Relaxed structures from a DFT study of interstitial H near the interface of amorphous HfO2 on amorphous InGaZnO4

They can include metastable forms and reference structures, such as a clean host or a free molecule. Learned potentials proposed many of the starting structures, and made any amorphous part.

A periodic cell (Ga20HHf40In20O160Zn20, charge -1), relaxed in HSE06:
261
Lattice="11 0 0 0 11 0 0 0 26.3517" pbc="T T T"
O 7.883 1.043 0.075
O 6.053 8.424 0.117
In 1.717 9.325 0.269
O 5.165 0.115 0.519
O 4.38 5.746 0.47
Ga 0.871 4.359 0.728
O 3.425 8.295 0.725
In 9.518 2.189 0.87
O 10.393 5.637 0.941
Zn 5.226 2.053 1.016
O 0.171 8.001 1.138
O 7.649 9.785 1.547
Zn 6.961 7.482 1.588
O 7.184 5.418 1.675
In 4.837 9.579 1.839
In 1.877 1.056 1.923
In 9.695 9.57 1.871
O 0.735 10.315 1.877
O 0.785 2.876 2.015
O 1.84 5.396 1.992
Zn 7.266 0.61 2.059
O 3.643 2.164 2.224
In 3.617 6.629 2.225
Ga 8.984 5.524 2.254
O 8.763 7.454 2.327
O 6.602 2.434 2.391
Ga 0.618 6.777 2.465
O 9.23 3.684 2.644
O 9.246 0.912 2.659
O 5.352 7.758 2.792
O 3.197 10.452 2.849
Zn 2.924 3.791 2.905
Zn 6.161 4.236 2.876
O 1.945 7.838 3.14
O 5.849 10.86 3.407
O 4.486 4.902 3.478
Ga 1.619 9.632 3.579
Zn 4.23 0.944 3.718
O 10.45 5.944 3.664
Zn 8.133 2.472 3.835
In 0.092 3.867 3.8
O 10.268 9.319 3.935
O 1.209 0.627 4.109
O 7.648 6.004 4.54
In 9.098 7.619 4.523
In 10.177 0.398 4.588
O 1.978 4.037 4.6
In 5.785 7.2 4.751
O 3.675 6.863 4.947
Ga 6.834 10.392 4.854
O 7.269 8.661 5.004
O 6.774 3.283 5.052
O 8.164 0.68 5.245
O 10.199 2.656 5.198
O 3.731 1.711 5.409
O 2.042 9.448 5.438
In 3.619 4.864 5.547
Ga 7.242 4.829 5.896
In 2.005 0.635 6.092
Zn 5.423 2.174 6.065
Ga 2.988 8.04 6.129
O 5.961 0.1 6.33
O 5.623 5.636 6.31
O 9.898 7.515 6.468
O 10.945 10.754 6.488
O 4.729 8.498 6.728
Zn 0.371 8.802 6.758
Ga 10.62 3.059 6.945
Ga 7.715 0.989 7.093
O 0.049 4.772 7.434
O 8.309 4.911 7.402
O 1.801 7.43 7.37
Ga 4.856 10.169 7.476
O 0.987 1.935 7.596
O 3.277 4.527 7.561
Ga 9.742 6.104 7.587
O 6.45 2.26 7.708
Zn 5.53 6.987 7.731
O 3.114 10.728 7.704
O 9.174 2.181 7.765
Zn 1.723 5.618 8.09
O 8.427 10.6 8.068
In 10.372 0.381 8.411
O 7.154 7.311 8.697
O 0.578 9.532 8.827
In 7.777 3.473 8.922
O 5.722 10.436 9.042
Zn 1.996 2.285 9.172
Ga 4.178 4.559 9.252
O 4.47 6.461 9.252
O 10.214 6.674 9.33
In 7.521 9.221 9.278
Ga 2.348 10.022 9.259
Zn 5.468 1.413 9.469
O 3.904 2.719 9.568
O 6.077 4.511 9.988
O 3.595 8.933 10.033
O 2.366 5.412 10.105
Ga 10.868 8.336 10.06
O 2.116 0.497 10.27
O 7.155 1.974 10.273
O 10.098 0.899 10.358
Ga 3.117 7.154 10.538
O 8.953 3.982 10.627
In 6.285 6.626 10.553
O 9.244 9.024 10.585
Ga 9.566 5.709 10.785
O 1.323 2.795 10.941
O 1.354 7.898 11.061
O 6.434 8.782 11.078
Ga 4.882 9.862 11.129
O 4.968 0.693 11.294
In 8.356 0.733 11.36
Zn 0.626 0.601 11.559
In 3.333 1.886 11.594
Ga 1.647 4.447 11.637
O 8.131 6.473 11.609
Zn 6.798 3.409 11.68
O 10.943 5.25 11.908
O 4.498 6.758 11.855
O 3.407 3.952 12.211
In 9.85 3.286 12.52
In 8.554 8.469 12.528
O 0.242 9.921 12.54
O 4.241 9.464 12.827
O 7.927 2.215 12.863
Ga 4.411 5.272 12.889
O 7.957 10.514 12.928
Ga 1.027 8.312 12.959
O 10.686 1.52 13.123
O 6.162 4.587 13.122
O 2.526 1.029 13.293
O 1.972 6.69 13.427
O 10.345 7.508 13.389
O 0.998 3.892 13.598
Zn 5.536 8.352 13.572
Zn 7.712 5.839 13.79
O 7.224 7.665 13.859
O 9.277 4.644 14.02
Zn 10.277 10.687 13.961
Hf 0.17 5.751 14.155
Zn 3.245 10.38 14.168
Hf 7.333 0.935 14.538
Hf 1.299 2.082 14.482
O 4.245 5.513 14.723
O 1.858 8.866 14.725
O 5.558 2.169 14.785
Hf 5.635 4.136 15.284
Hf 2.981 7.159 15.27
O 8.884 10.832 15.305
O 4.72 8.229 15.371
O 0.585 0.29 15.492
O 8.236 2.31 15.728
O 6.042 10.826 15.693
O 10.824 2.72 15.819
O 1.586 5.727 15.761
O 2.681 2.573 15.865
O 7.202 5.192 15.88
O 10.138 5.952 15.949
O 3.286 10.832 16.063
Hf 9.198 4.16 16.216
Hf 9.859 1.077 16.547
Hf 4.545 1.359 16.464
Hf 1.357 9.736 16.726
Hf 5.891 9.044 16.814
O 7.599 8.078 16.902
O 5.008 3.563 16.995
O 2.462 7.849 17.135
O 10.869 8.217 17.136
Hf 0.578 6.316 17.457
Hf 1.785 3.27 17.575
O 10.901 4.229 17.622
O 10.53 10.578 17.768
O 5.203 7.374 17.904
O 5.843 1.31 18
O 8.444 4.599 17.994
Hf 6.983 6.145 17.987
Hf 9.133 8.762 18.132
O 9.349 1.946 18.29
O 3.425 2.18 18.346
O 2.063 5.107 18.435
O 2.295 10.195 18.383
O 8.018 10.396 18.5
O 5.159 9.829 18.579
O 1.001 1.911 18.742
Hf 3.636 8.422 19.039
Hf 5.282 3.041 19.06
O 5.989 4.953 19.132
O 8.247 7.173 19.186
Hf 9.877 3.723 19.354
O 10.637 6.051 19.357
Hf 9.792 0.377 19.639
Hf 2.6 0.765 19.71
O 1.749 7.72 19.721
Hf 6.389 0.192 19.756
O 10.089 9.079 19.931
O 6.951 2.316 20.055
H 3.43 5.363 20.171
O 4.603 1.195 20.382
Hf 1.514 5.748 20.403
O 8.66 4.668 20.645
O 3.04 9.871 20.639
O 0.646 0.161 20.683
O 9.841 2.113 20.744
O 0.499 4.02 20.741
O 4.344 7.628 20.753
O 8.207 0.09 20.881
O 4.937 3.697 21.035
Hf 9.292 6.593 20.962
Hf 0.878 9.089 21.038
O 2.388 2.107 21.334
O 6.037 9.938 21.493
Hf 7.165 3.589 21.615
Hf 4.49 5.711 21.74
O 0.181 7.062 21.748
Hf 0.48 2.209 21.842
O 7.966 7.849 21.833
O 6.489 5.426 22.162
O 2.454 5.925 22.186
Hf 4.214 9.217 22.282
Hf 4.167 2.244 22.368
Hf 7.959 9.774 22.379
O 2.104 8.703 22.648
O 10.108 9.562 22.605
O 4.051 0.206 22.887
O 6.143 2.332 22.944
O 8.984 5.782 22.928
O 8.52 3.079 23.147
O 5.037 7.434 23.192
O 4.071 4.262 23.259
O 0.674 0.808 23.476
O 0.33 3.345 23.522
Hf 1.472 7.022 23.54
Hf 7.238 6.776 23.555
O 8.549 0.188 23.994
O 7.299 8.788 24.115
O 3.258 2.085 24.343
Hf 9.662 4.391 24.278
Hf 10.423 10.436 24.374
Hf 7.36 1.964 24.54
O 6.128 0.293 24.622
O 0.046 6.027 24.64
O 3.924 9.284 24.592
O 2.906 6.382 24.786
Hf 4.125 0.235 24.93
O 5.867 5.828 24.871
O 0.601 8.647 24.934
Hf 1.2 2.08 25.02
Hf 4.005 4.37 25.229
O 8.424 6.354 25.332
Hf 4.557 7.429 25.35
O 8.279 3.545 25.612
O 5.559 3.107 25.773
Hf 7.284 10.023 25.806
O 10.784 0.849 25.927
O 10.748 3.386 25.938
Hf 10.104 7.268 25.895
O 9.303 9.275 25.905
O 2.265 3.696 26.038
O 2.362 0.384 26.166
Zn 6.905 4.833 26.197

A periodic cell (Ga20HHf40In20O160Zn20, net moment 1 μB), relaxed in HSE06:
261
Lattice="11 0 0 0 11 0 0 0 26.3517" pbc="T T T"
O 7.951 1.141 0.032
O 6.059 8.486 0.155
In 1.677 9.358 0.322
O 5.155 0.175 0.545
O 4.326 5.854 0.495
Ga 0.763 4.359 0.737
O 3.414 8.358 0.745
O 10.308 5.632 0.889
In 9.622 2.096 0.992
Zn 5.19 2.118 1.091
O 0.137 8.007 1.147
O 7.673 9.868 1.498
Zn 6.927 7.492 1.629
O 7.155 5.443 1.654
In 4.829 9.635 1.886
In 9.672 9.566 1.942
O 0.701 10.333 1.901
In 1.859 1.064 1.994
O 0.665 2.835 1.978
O 1.781 5.393 1.98
Zn 7.257 0.659 2.067
O 3.597 2.188 2.269
Ga 8.947 5.537 2.261
In 3.592 6.656 2.325
O 8.735 7.491 2.326
O 6.605 2.453 2.415
Ga 0.602 6.795 2.48
O 9.245 0.865 2.706
O 9.199 3.695 2.674
O 5.335 7.804 2.818
Zn 2.916 3.833 2.924
Zn 6.191 4.261 2.947
O 3.172 10.468 2.883
O 1.931 7.858 3.131
O 5.841 10.889 3.417
O 4.477 4.928 3.457
O 10.416 5.964 3.645
Ga 1.582 9.643 3.629
Zn 4.211 0.961 3.769
In 0.061 3.882 3.825
Zn 8.127 2.487 3.909
O 10.301 9.307 3.973
O 1.192 0.633 4.138
O 7.627 6.017 4.526
O 1.952 4.069 4.593
In 9.091 7.621 4.557
In 10.167 0.397 4.652
In 5.769 7.245 4.794
O 3.646 6.856 4.938
Ga 6.821 10.42 4.874
O 7.277 8.692 4.998
O 6.732 3.324 5.053
O 10.177 2.659 5.219
O 8.145 0.714 5.263
O 3.702 1.736 5.441
O 2.03 9.443 5.465
In 3.626 4.846 5.568
Ga 7.232 4.858 5.909
In 1.996 0.64 6.134
Zn 5.391 2.212 6.107
Ga 2.976 8.028 6.145
O 5.615 5.667 6.322
O 5.946 0.111 6.352
O 9.895 7.522 6.494
O 10.941 10.757 6.528
O 4.733 8.489 6.719
Zn 0.367 8.805 6.797
Ga 10.608 3.066 6.97
Ga 7.705 0.998 7.12
O 0.048 4.778 7.449
O 8.303 4.919 7.412
O 1.808 7.437 7.411
Ga 4.853 10.158 7.489
O 0.971 1.939 7.633
O 3.277 4.524 7.591
Ga 9.739 6.105 7.606
O 6.437 2.266 7.732
O 3.114 10.716 7.727
O 9.165 2.186 7.791
Zn 5.521 6.992 7.761
Zn 1.723 5.615 8.1
O 8.425 10.611 8.094
In 10.366 0.399 8.454
O 7.162 7.3 8.717
In 7.772 3.483 8.935
O 0.573 9.542 8.86
O 5.714 10.406 9.069
Zn 1.994 2.275 9.199
Ga 4.178 4.544 9.276
O 4.482 6.452 9.29
In 7.535 9.209 9.29
Ga 2.351 10.005 9.277
O 10.226 6.67 9.353
Zn 5.473 1.399 9.464
O 3.903 2.697 9.588
O 6.071 4.493 10.038
O 3.603 8.914 10.047
O 2.385 5.395 10.148
Ga 10.873 8.33 10.076
O 2.138 0.479 10.302
O 7.157 1.966 10.281
O 10.081 0.915 10.414
O 8.981 3.969 10.626
In 6.307 6.604 10.56
Ga 3.132 7.143 10.564
O 9.252 9.02 10.622
Ga 9.598 5.69 10.794
O 1.317 2.758 10.992
O 1.363 7.893 11.082
O 6.462 8.768 11.121
Ga 4.899 9.852 11.115
O 5.026 0.679 11.326
In 8.302 0.665 11.349
Zn 0.627 0.599 11.567
In 3.367 1.846 11.592
O 8.152 6.43 11.638
Zn 6.762 3.347 11.694
Ga 1.675 4.415 11.654
O 10.962 5.213 11.937
O 4.532 6.746 11.904
O 3.44 3.908 12.223
In 9.831 3.242 12.476
In 8.549 8.431 12.543
O 0.286 9.946 12.586
O 4.242 9.435 12.812
O 7.923 2.167 12.877
Ga 4.449 5.224 12.885
Ga 1.038 8.322 12.957
O 8.061 10.495 13.005
O 10.694 1.532 13.201
O 6.186 4.531 13.164
O 2.576 1.005 13.312
O 1.997 6.696 13.428
O 10.37 7.496 13.388
Zn 5.527 8.257 13.484
O 1.079 3.903 13.638
Zn 7.741 5.79 13.721
O 7.223 7.611 13.876
Zn 10.218 10.671 13.946
O 9.319 4.61 14.032
Hf 0.205 5.743 14.132
Zn 3.292 10.355 14.166
Hf 1.331 2.071 14.434
Hf 7.392 0.924 14.572
O 4.256 5.484 14.723
O 1.869 8.854 14.758
O 5.629 2.158 14.856
Hf 3.011 7.14 15.222
Hf 5.643 4.124 15.317
O 4.728 8.213 15.329
O 8.919 10.814 15.389
O 0.621 0.288 15.528
O 8.358 2.307 15.72
O 6.077 10.82 15.729
O 2.747 2.473 15.845
O 1.636 5.737 15.785
O 10.979 2.732 15.937
O 7.228 5.145 15.915
O 10.193 5.963 15.943
O 3.34 10.765 16.081
Hf 9.265 4.16 16.195
Hf 4.584 1.316 16.491
Hf 9.931 1.079 16.572
Hf 1.393 9.759 16.699
Hf 5.879 9.016 16.776
O 7.61 8.104 16.898
O 4.967 3.57 17.036
O 10.857 8.257 17.087
O 2.474 7.806 17.155
Hf 0.605 6.413 17.411
Hf 1.803 3.142 17.494
O 0.108 4.316 17.657
O 10.527 10.576 17.84
O 5.206 7.31 17.851
O 8.577 4.646 17.964
Hf 7.004 6.113 17.95
O 5.871 1.304 18.053
Hf 9.123 8.801 18.116
O 9.392 2.005 18.29
O 3.436 2.093 18.339
H 3.245 5.404 18.442
O 2.334 10.169 18.384
O 2.33 5.086 18.472
O 5.182 9.747 18.584
O 8.042 10.441 18.551
O 1.017 1.847 18.695
Hf 3.558 8.356 18.96
Hf 5.269 3.052 19.105
O 6.06 4.911 19.124
O 8.253 7.164 19.14
Hf 10.021 3.795 19.316
O 10.73 6.072 19.334
Hf 9.762 0.45 19.643
O 1.566 7.864 19.635
Hf 2.632 0.716 19.72
Hf 6.371 0.169 19.764
O 9.977 8.938 19.994
O 6.901 2.38 20.173
O 3.694 6.661 20.186
O 4.615 1.185 20.416
Hf 1.573 5.935 20.444
O 8.758 4.733 20.548
O 0.623 0.103 20.623
O 3.228 9.732 20.613
O 9.873 2.202 20.727
O 0.655 4.069 20.676
O 4.363 3.788 20.831
O 8.194 0.136 20.924
Hf 9.318 6.669 20.878
Hf 0.749 9.107 21.073
O 2.363 1.949 21.401
O 6.029 9.892 21.471
Hf 7.5 3.566 21.662
O 0.202 7.041 21.748
Hf 4.489 5.631 21.82
O 7.959 7.822 21.828
Hf 0.495 2.325 21.88
O 6.475 5.257 22.156
O 2.403 5.81 22.246
Hf 4.174 2.312 22.363
Hf 4.205 9.362 22.385
Hf 7.95 9.752 22.373
O 2.102 8.717 22.62
O 10.12 9.522 22.596
O 8.927 5.676 22.84
O 5 7.445 22.796
O 4.103 0.279 22.936
O 6.201 2.461 22.907
O 8.78 2.895 23.106
O 4.111 4.239 23.307
O 0.612 0.858 23.46
O 0.43 3.439 23.543
Hf 7.216 6.752 23.498
Hf 1.481 7.043 23.556
O 8.534 0.121 23.98
O 7.167 8.791 24.071
Hf 9.666 4.437 24.278
O 3.222 2.098 24.351
Hf 10.431 10.429 24.383
Hf 7.452 1.956 24.48
O 0.034 6.063 24.623
O 3.99 9.326 24.577
O 6.131 0.388 24.651
O 5.795 5.982 24.84
O 2.936 6.452 24.761
O 0.618 8.666 24.941
Hf 4.128 0.311 25.006
Hf 1.18 2.081 25.027
O 8.419 6.44 25.218
O 8.084 3.716 25.349
Hf 3.902 4.459 25.285
Hf 4.542 7.511 25.471
O 9.274 9.269 25.836
Hf 7.296 10.057 25.788
O 10.812 0.788 25.925
O 5.398 3.267 25.918
O 10.627 3.341 25.927
Hf 10.077 7.298 25.887
O 2.164 3.75 26.025
O 2.367 0.401 26.191
Zn 6.765 4.855 26.199
